Relaxed surfaces of GeZr3O8 (I-42m)

Miller indices refer to the conventional cell with roughly a = 5.0 Å, c = 10.5 Å. A slab's termination, or an adsorbate's site, needn't be the most stable one. Unless it was free, the lattice is the bulk crystal's, which may come from another functional.

A (001) slab (2 Ge, 16 O and 6 Zr atoms), relaxed in r2SCAN with the first 8 atoms held:
24
Lattice="5.0152 0 0 0 5.0152 0 0 0 24.7464" pbc="T T F"
Zr 2.508 0 11.054
Zr 0 2.508 11.054
O 0.983 0.983 11.999
O 4.033 4.033 11.999
O 3.577 1.439 12.747
O 1.439 3.577 12.747
Zr 0 0 13.677
Ge 2.508 2.508 13.677
O 3.849 1.167 7.562
O 1.167 3.849 7.562
Ge 0 0 8.258
Zr 2.508 2.508 8.489
O 1.078 1.078 9.226
O 3.937 3.937 9.226
O 3.468 1.547 10.166
O 1.547 3.468 10.166
O 1.427 1.427 14.573
O 3.588 3.588 14.573
O 4.011 1.004 15.409
O 1.004 4.011 15.409
Zr 2.508 0 16.299
Zr 0 2.508 16.299
O 1.348 1.348 17.246
O 3.667 3.667 17.246

A (100) slab (5 Ge, 40 O and 15 Zr atoms), relaxed in r2SCAN:
60
Lattice="5.0152 0 0 0 10.4941 0 0 0 27.1683" pbc="T T F"
O 3.755 4.079 7.51
O 1.26 6.415 7.51
O 3.987 1.144 7.703
O 1.028 9.35 7.703
Zr 0 5.247 8.527
Ge 0 0 8.558
Zr 2.881 2.66 8.56
Zr 2.134 7.834 8.56
O 1.039 3.543 9.261
O 3.977 6.951 9.261
O 1.136 0.917 9.607
O 3.88 9.577 9.607
O 3.638 4.29 10.074
O 1.377 6.204 10.074
O 3.543 1.747 10.215
O 1.472 8.747 10.215
Zr 0.099 2.68 11.047
Zr 4.916 7.814 11.047
Zr 2.508 0 11.063
Ge 2.508 5.247 11.053
O 1.521 1.675 12.056
O 1.417 4.301 12.067
O 3.599 6.193 12.067
O 3.494 8.819 12.056
O 3.929 0.93 12.538
O 1.086 9.564 12.538
O 4.04 3.577 12.624
O 0.975 6.918 12.624
Ge 0 0 13.584
Zr 2.508 2.585 13.584
Zr 0 5.247 13.584
Zr 2.508 7.909 13.584
O 0.975 3.577 14.545
O 4.04 6.918 14.545
O 1.086 0.93 14.631
O 3.929 9.564 14.631
O 3.494 1.675 15.113
O 3.599 4.301 15.102
O 1.417 6.193 15.102
O 1.521 8.819 15.113
Zr 2.508 0 16.106
Zr 4.916 2.68 16.121
Ge 2.508 5.247 16.115
Zr 0.099 7.814 16.121
O 1.472 1.747 16.953
O 3.543 8.747 16.953
O 1.377 4.29 17.095
O 3.638 6.204 17.095
O 3.88 0.917 17.561
O 1.136 9.577 17.561
O 3.977 3.543 17.907
O 1.039 6.951 17.907
Ge 0 0 18.61
Zr 2.134 2.66 18.608
Zr 0 5.247 18.642
Zr 2.881 7.834 18.608
O 1.028 1.144 19.465
O 3.987 9.35 19.465
O 1.26 4.079 19.658
O 3.755 6.415 19.658

A (112) slab (4 Ge, 32 O and 12 Zr atoms), relaxed in r2SCAN with the first 20 atoms held:
48
Lattice="6.3331 0 0 0 7.0925 0 0 0 25.9187" pbc="T T F"
O 1.617 0 10.871
O 5.562 1.512 11.082
O 5.562 5.581 11.082
Ge 0 0 11.603
Zr 3.167 1.773 11.603
Zr 0 3.546 11.603
Zr 3.167 5.319 11.603
O 4.165 3.546 11.814
O 3.735 0 12.45
O 1.39 2.157 12.542
O 1.39 4.936 12.542
O 6.257 0 13.376
O 5.965 3.546 13.809
O 3.576 2.034 14.02
O 3.576 5.058 14.02
Zr 4.347 0 14.541
Zr 1.181 1.773 14.541
Ge 4.347 3.546 14.541
Zr 1.181 5.319 14.541
O 2.179 0 14.752
O 3.771 0 7.576
O 3.721 3.546 7.96
O 1.193 2.023 8.14
O 1.193 5.069 8.14
Zr 2.083 0 8.633
Ge 2.026 3.546 8.592
O 6.13 0 8.738
Zr 5.104 1.756 8.703
Zr 5.104 5.336 8.703
O 5.709 3.546 9.515
O 3.399 1.399 9.653
O 3.399 5.694 9.653
O 1.915 3.546 10.409
O 1.763 3.546 15.403
O 5.744 1.388 15.482
O 5.744 5.705 15.482
O 4.345 3.546 16.298
O 3.985 0 16.667
O 1.555 1.528 16.923
O 1.555 5.565 16.923
Ge 2.303 0 17.009
Zr 5.469 1.774 17.544
Zr 2.509 3.546 17.531
Zr 5.469 5.319 17.544
O 0.24 3.546 18.016
O 6.027 0 18.294
O 3.705 2.157 18.38
O 3.705 4.935 18.38

A (105) slab (6 Ge, 48 O and 18 Zr atoms), relaxed in r2SCAN with the first 27 atoms held:
72
Lattice="5.0152 0 0 -2.5076 13.5916 0 0 0 26.8616" pbc="T T F"
Zr 0 7.377 11.334
O 1.439 11.671 11.372
O 0.983 9.149 11.617
Ge 2.508 13.016 11.818
O 3.49 3.292 12.018
O 3.946 0.77 12.263
Zr 2.508 5.064 12.302
O -1.439 9.017 12.483
O 1.525 1.48 12.777
O -0.983 6.335 12.795
Zr 0 10.703 12.786
O -1.439 12.39 13.089
Zr 0 2.751 13.27
O 1.439 7.045 13.308
O 0.983 4.523 13.553
Ge 2.508 8.39 13.754
O 0.983 12.257 13.955
Zr 2.508 0.438 14.238
O 1.439 9.735 14.199
O 3.577 4.391 14.419
O 4.033 1.709 14.731
Zr 0 6.077 14.722
O -0.983 10.445 14.713
O 3.577 7.763 15.025
O 1.439 2.418 15.244
Zr 2.508 11.716 15.206
O -1.525 13.488 15.489
O 3.641 7.156 7.551
O -1.281 12.949 7.917
Ge -0.554 8.44 8.402
O -1.079 10.065 8.369
O 1.162 4.854 8.535
Zr 0.193 0.798 8.726
O 1.46 10.9 8.87
O 1.563 2.13 9.033
Zr 2.425 6.308 8.965
O 1.038 7.977 9.018
Zr -0.139 11.979 9.26
O 4.101 2.683 9.416
O 3.472 0.164 9.569
Ge 0.158 4.032 9.743
O -1.467 8.048 9.999
O 3.999 5.392 10.151
Zr 2.383 9.919 10.262
O 1.046 0.056 10.518
Zr 2.573 1.82 10.76
O -1.032 11.019 10.843
O 1.607 6.235 10.884
O 1.145 3.578 11.151
Ge 2.475 3.77 15.655
O 0.949 7.594 15.836
O 1.383 5.095 16.133
Zr -0.143 9.262 16.217
O 1.121 13.25 16.377
O 1.391 10.646 16.527
Zr 0.073 1.342 16.727
O -1.075 5.902 16.831
O 3.581 3.148 16.932
Zr 2.248 7.065 17.283
O -1.188 11.409 17.269
O -1.532 8.731 17.59
Ge 0.052 12.68 17.697
O 1.033 3.006 17.864
O 1.642 0.538 18.075
Zr -0.02 4.724 18.095
O 1.044 8.769 18.174
Zr 2.197 10.315 18.286
O 4.162 1.144 18.521
O 1.376 5.994 18.692
Zr 2.771 2.415 18.752
O 0.998 11.833 18.921
O 3.772 3.962 19.485
